Monoclinic CsRbCu2SSe from first principles

This crystal was derived from Cs2Cu2SSe (Amm2; itself a constructed crystal) by making a 2 + 2 superlattice of Cs and Rb (100) planes (on the ordered crystal's own axes).

We optimised the atoms and lattice with plane-wave HSE06 in VASP, keeping the symmetry. For comparison we relaxed it with r2SCAN (VASP) and the machine-learned potential PET-MAD-S 1.6.

Computing times, on virtual CPUs of a shared Intel Xeon server
Method | k-points | One run
HSE06 (VASP) | 3×3×2 | 11 min on 16 CPUs
r2SCAN (VASP) | 5×5×3 | 4.1 min on 16 CPUs
PET-MAD-S 1.6 | n/a | under 1 s on 1 CPU
One run is the wall time to compute the 12-atom cell from scratch, at fixed geometry with those k-points, plus any analysis of its bands, orbitals and charges, which differs between methods. Semilocal runs correct the energies, forces and stresses of HSE06 (VASP) for a coarse k-mesh, and a single run's time leaves them out.

The formation energy's elemental references include the S8 molecule. The HSE06 k-mesh is coarse, which can put its gap about 0.05 eV off.

Property | HSE06 | r2SCAN | PET-MAD-S 1.6
Band gap (eV) | 2.78 | 1.83 | n/a
Formation energy (eV/atom) | −0.871 | −0.870 | −0.880
Volume per atom (Å³) | 34.41 | 33.41 | 33.48
Bulk modulus (GPa) | n/a | n/a | 17
Harmonic-mean electron mass (m_e) | 0.444 | 0.387 | n/a
Harmonic-mean hole mass (m_e) | 0.68 | n/a | n/a

In HSE06 the gap is direct in this ordered cell; the valence edge is mainly Cu d.

At 0 K, PET-MAD-S 1.6 finds no imaginary vibration at the zone centre.

The crystal is monoclinic (Cm). Its primitive cell in fractional coordinates:
a, b, c = 5.287, 7.993, 10.353 Å; α, β, γ = 89.93°, 90°, 109.31°
S 0.5192 0.0384 0.2437
S 0.5261 0.0523 0.7564
Cu 0.6333 0.2665 0.3702
Cu 0.6419 0.2838 0.8775
Cu 0.6373 0.2745 0.1256
Cu 0.6381 0.2761 0.6266
Se 0.7647 0.5294 0.0068
Se 0.7582 0.5164 0.4928
Rb 0.9976 0.9952 0.0029
Rb 0.2921 0.5841 0.2477
Cs 0.9952 0.9903 0.4986
Cs 0.2947 0.5893 0.7512